Relaxed crystal structures

Cr3O8 (Pnnm), relaxed in r2SCAN+U:
{"group": "Pnnm", "cell": {"a": 7.987, "b": 7.148, "c": 5.355}, "sites": [["Cr", "2a", 0, 0, 0], ["Cr", "4g", 0.3195, 0.3042, 0], ["O", "4g", 0.2259, 0.0972, 0], ["O", "4g", 0.1876, 0.4636, 0], ["O", "8h", 0.4431, 0.3257, 0.254]]}

CrO2 (C2/m), relaxed in r2SCAN+U:
{"group": "C2/m", "cell": {"a": 22.45, "b": 2.93, "c": 4.46, "beta": 90.15}, "sites": [["Cr", "2a", 0, 0, 0], ["Cr", "4i", 0.5975, 0, 0.5019], ["Cr", "4i", 0.1935, 0, 0.0056], ["O", "4i", 0.059, 0, 0.6982], ["O", "4i", 0.5386, 0, 0.1967], ["O", "4i", 0.1355, 0, 0.3007], ["O", "4i", 0.6583, 0, 0.7955], ["O", "4i", 0.734, 0, 0.202]]}

CrO2 (C2/m), relaxed in r2SCANh:
{"group": "C2/m", "cell": {"a": 22.319, "b": 2.919, "c": 4.435, "beta": 89.95}, "sites": [["Cr", "2a", 0, 0, 0], ["Cr", "4i", 0.5974, 0, 0.5], ["Cr", "4i", 0.1935, 0, 0.0023], ["O", "4i", 0.0589, 0, 0.6985], ["O", "4i", 0.5387, 0, 0.1966], ["O", "4i", 0.1357, 0, 0.2967], ["O", "4i", 0.6585, 0, 0.7916], ["O", "4i", 0.7336, 0, 0.2015]]}

Cr8O21 (P1), relaxed in r2SCAN+U:
{"group": "P1", "cell": {"a": 5.552, "b": 6.327, "c": 13.593, "alpha": 86.72, "beta": 83.14, "gamma": 77.47}, "sites": [["Cr", "1a", 0, 0, 0], ["Cr", "1a", 0.0176, 0.2383, 0.7399], ["Cr", "1a", 0.1084, 0.48, 0.0542], ["Cr", "1a", 0.2477, 0.529, 0.5713], ["Cr", "1a", 0.4328, 0.1409, 0.4116], ["Cr", "1a", 0.4825, 0.1963, 0.9023], ["Cr", "1a", 0.5729, 0.4316, 0.2169], ["Cr", "1a", 0.591, 0.6759, 0.9565], ["O", "1a", 0.0072, 0.4394, 0.646], ["O", "1a", 0.0281, 0.791, 0.0809], ["O", "1a", 0.0686, 0.903, 0.8953], ["O", "1a", 0.0819, 0.017, 0.6878], ["O", "1a", 0.1276, 0.7095, 0.4982], ["O", "1a", 0.1586, 0.157, 0.3904], ["O", "1a", 0.2023, 0.1735, 0.0085], ["O", "1a", 0.2402, 0.2591, 0.8061], ["O", "1a", 0.3499, 0.4113, 0.1508], ["O", "1a", 0.3884, 0.5025, 0.948], ["O", "1a", 0.4136, 0.6195, 0.6362], ["O", "1a", 0.4389, 0.3077, 0.5092], ["O", "1a", 0.5009, 0.6489, 0.2724], ["O", "1a", 0.522, 0.7724, 0.0614], ["O", "1a", 0.5509, 0.903, 0.4422], ["O", "1a", 0.5635, 0.8853, 0.8758], ["O", "1a", 0.6066, 0.2186, 0.3052], ["O", "1a", 0.7109, 0.1373, 0.0047], ["O", "1a", 0.7431, 0.2702, 0.8061], ["O", "1a", 0.8445, 0.4115, 0.1494], ["O", "1a", 0.8803, 0.5391, 0.9517]]}
